Relaxed surfaces of CsTa14Si14N35 (P-6)

Miller indices refer to the conventional cell with roughly a = 7.8 Å, c = 15.4 Å. A slab's termination, or an adsorbate's site, needn't be the most stable one. Unless it was free, the lattice is the bulk crystal's, which may come from another functional.

A (0001) slab with O added as an adsorbate (2 Cs, 70 N, 1 O, 28 Si and 28 Ta atoms, net moment 1.7 μB), relaxed in RPBE with the first 71 atoms held:
129
Lattice="7.8714 0 0 0 13.6337 0 0 0 32.678" pbc="T T F"
Cs 0.004 0 7.329
N 1.679 0.322 10.095
N 6.756 1.289 10.093
N 3.937 2.269 10.098
N 1.123 3.238 10.102
N 6.185 4.216 10.098
N 3.371 5.192 10.101
N 0.56 6.166 10.101
N 5.621 7.142 10.101
N 2.809 8.117 10.103
N 7.871 9.093 10.101
N 5.061 10.067 10.101
N 2.247 11.044 10.105
N 7.315 12.022 10.095
N 4.504 12.987 10.102
Si 3.381 0.653 10.64
Si 5.62 2.605 10.632
Si 2.813 3.575 10.629
Si 7.869 4.548 10.627
Si 5.058 5.52 10.62
Si 2.247 6.492 10.621
Si 7.307 7.464 10.621
Si 4.496 8.437 10.623
Si 1.686 9.409 10.63
Si 6.745 10.379 10.634
Si 3.938 11.358 10.637
Si 0.567 1.634 10.669
Si 1.133 12.327 10.671
Si 6.178 13.308 10.67
N 3.369 0.646 12.377
N 0.561 1.617 12.392
N 5.626 2.588 12.371
N 2.81 3.565 12.371
N 0 4.539 12.37
N 5.061 5.515 12.366
N 2.248 6.492 12.367
N 7.309 7.468 12.367
N 4.498 8.444 12.368
N 1.686 9.419 12.373
N 6.749 10.397 12.373
N 3.936 11.367 12.377
N 1.122 12.34 12.393
N 6.188 13.31 12.392
Ta 7.307 2.922 13.647
Ta 4.498 3.893 13.637
Ta 1.686 4.868 13.636
Ta 6.747 5.843 13.633
Ta 3.936 6.817 13.63
Ta 1.124 7.791 13.635
Ta 6.185 8.766 13.636
Ta 3.373 9.74 13.64
Ta -0.001 0 13.664
Ta 5.058 0.974 13.651
Ta 2.251 1.947 13.651
Ta 0.562 10.711 13.65
Ta 5.621 11.685 13.652
Ta 2.813 12.661 13.654
N 3.373 0.649 15.097
N 0.562 1.624 15.098
N 5.622 2.596 15.09
N 2.811 3.571 15.087
N 0 4.544 15.084
N 5.06 5.517 15.078
N 2.248 6.492 15.078
N 7.308 7.466 15.081
N 4.498 8.44 15.08
N 1.686 9.413 15.088
N 6.747 10.388 15.091
N 3.935 11.361 15.094
N 1.124 12.334 15.1
N 6.183 13.309 15.1
Ta 0 0 16.546
Ta 5.06 0.976 16.542
Ta 2.252 1.949 16.541
Ta 7.312 2.92 16.544
Ta 4.491 3.893 16.534
Ta 1.684 4.872 16.532
Ta 6.748 5.857 16.549
Ta 3.941 6.813 16.526
Ta 3.367 9.743 16.542
Ta 0.561 10.709 16.543
Ta 5.624 11.689 16.546
Ta 2.814 12.658 16.545
Ta 1.111 7.785 16.556
Ta 6.186 8.751 16.553
N 7.318 7.472 17.644
N 3.373 0.649 17.806
N 0.562 1.624 17.802
N 5.624 2.606 17.803
N 2.812 3.574 17.796
N 0.008 4.546 17.804
N 5.054 5.52 17.79
N 2.256 6.487 17.797
N 4.484 8.436 17.795
N 1.69 9.419 17.806
N 6.752 10.39 17.809
N 3.941 11.353 17.805
N 1.126 12.333 17.805
N 6.182 13.31 17.804
Si 3.373 0.649 19.56
Si 0.562 1.628 19.558
Si 5.624 2.605 19.557
Si 2.81 3.576 19.553
Si 0.001 4.58 19.573
Si 5.072 5.541 19.55
Si 2.218 6.497 19.563
Si 4.515 8.424 19.551
Si 1.662 9.397 19.575
Si 6.762 10.355 19.578
Si 3.936 11.353 19.56
Si 1.124 12.331 19.562
Si 6.186 13.305 19.56
N 1.685 0.326 20.064
N 6.745 1.301 20.061
N 3.936 2.276 20.062
N 1.123 3.252 20.054
N 6.183 4.233 20.062
N 3.375 5.2 20.052
N 0.574 6.162 20.126
N 5.588 7.136 20.125
N 2.811 8.112 20.066
N 0.009 9.098 20.128
N 5.062 10.048 20.069
N 2.251 11.031 20.06
N 7.308 12.006 20.059
N 4.497 12.979 20.064
Si 7.315 7.466 20.778
O 7.218 7.45 22.355
Cs 4.699 7.176 23.349

A (0001) slab (2 Cs, 70 N, 28 Si and 28 Ta atoms, net moment 1.9 μB), relaxed in RPBE with the first 71 atoms held:
128
Lattice="7.8714 0 0 0 13.6337 0 0 0 32.678" pbc="T T F"
Cs 0.004 0 7.329
N 1.679 0.322 10.095
N 6.756 1.289 10.093
N 3.937 2.269 10.098
N 1.123 3.238 10.102
N 6.185 4.216 10.098
N 3.371 5.192 10.101
N 0.56 6.166 10.101
N 5.621 7.142 10.101
N 2.809 8.117 10.103
N 7.871 9.093 10.101
N 5.061 10.067 10.101
N 2.247 11.044 10.105
N 7.315 12.022 10.095
N 4.504 12.987 10.102
Si 3.381 0.653 10.64
Si 5.62 2.605 10.632
Si 2.813 3.575 10.629
Si 7.869 4.548 10.627
Si 5.058 5.52 10.62
Si 2.247 6.492 10.621
Si 7.307 7.464 10.621
Si 4.496 8.437 10.623
Si 1.686 9.409 10.63
Si 6.745 10.379 10.634
Si 3.938 11.358 10.637
Si 0.567 1.634 10.669
Si 1.133 12.327 10.671
Si 6.178 13.308 10.67
N 3.369 0.646 12.377
N 0.561 1.617 12.392
N 5.626 2.588 12.371
N 2.81 3.565 12.371
N 0 4.539 12.37
N 5.061 5.515 12.366
N 2.248 6.492 12.367
N 7.309 7.468 12.367
N 4.498 8.444 12.368
N 1.686 9.419 12.373
N 6.749 10.397 12.373
N 3.936 11.367 12.377
N 1.122 12.34 12.393
N 6.188 13.31 12.392
Ta 7.307 2.922 13.647
Ta 4.498 3.893 13.637
Ta 1.686 4.868 13.636
Ta 6.747 5.843 13.633
Ta 3.936 6.817 13.63
Ta 1.124 7.791 13.635
Ta 6.185 8.766 13.636
Ta 3.373 9.74 13.64
Ta -0.001 0 13.664
Ta 5.058 0.974 13.651
Ta 2.251 1.947 13.651
Ta 0.562 10.711 13.65
Ta 5.621 11.685 13.652
Ta 2.813 12.661 13.654
N 3.373 0.649 15.097
N 0.562 1.624 15.098
N 5.622 2.596 15.09
N 2.811 3.571 15.087
N 0 4.544 15.084
N 5.06 5.517 15.078
N 2.248 6.492 15.078
N 7.308 7.466 15.081
N 4.498 8.44 15.08
N 1.686 9.413 15.088
N 6.747 10.388 15.091
N 3.935 11.361 15.094
N 1.124 12.334 15.1
N 6.183 13.309 15.1
Ta -0.001 0 16.55
Ta 5.059 0.974 16.544
Ta 2.248 1.949 16.544
Ta 7.308 2.923 16.54
Ta 4.497 3.894 16.53
Ta 1.685 4.868 16.528
Ta 6.748 5.843 16.526
Ta 3.934 6.816 16.516
Ta 1.121 7.791 16.528
Ta 6.186 8.764 16.529
Ta 3.371 9.738 16.532
Ta 0.562 10.71 16.543
Ta 5.621 11.684 16.544
Ta 2.81 12.659 16.546
N 3.373 0.651 17.812
N 0.562 1.627 17.812
N 5.621 2.602 17.807
N 2.813 3.58 17.807
N 7.871 4.549 17.803
N 5.057 5.522 17.786
N 2.252 6.493 17.788
N 7.304 7.463 17.803
N 4.496 8.434 17.788
N 1.69 9.405 17.809
N 6.745 10.383 17.809
N 3.935 11.356 17.81
N 1.124 12.332 17.814
N 6.183 13.308 17.812
Si 5.621 2.592 19.55
Si 2.808 3.562 19.546
Si 0.002 4.541 19.542
Si 5.068 5.51 19.508
Si 2.242 6.49 19.51
Si 7.316 7.47 19.539
Si 4.502 8.451 19.51
Si 1.683 9.421 19.547
Si 3.37 0.647 19.558
Si 0.56 1.62 19.557
Si 6.748 10.391 19.551
Si 3.933 11.364 19.553
Si 1.122 12.337 19.559
Si 6.182 13.309 19.558
N 1.684 0.325 20.079
N 6.744 1.3 20.077
N 3.934 2.275 20.078
N 1.124 3.25 20.078
N 6.181 4.227 20.075
N 3.378 5.205 20.085
N 0.568 6.17 20.077
N 5.614 7.139 20.084
N 2.819 8.105 20.087
N 0 9.085 20.082
N 5.057 10.054 20.078
N 2.248 11.033 20.081
N 7.306 12.008 20.079
N 4.495 12.982 20.078
Cs 3.945 6.822 22.85
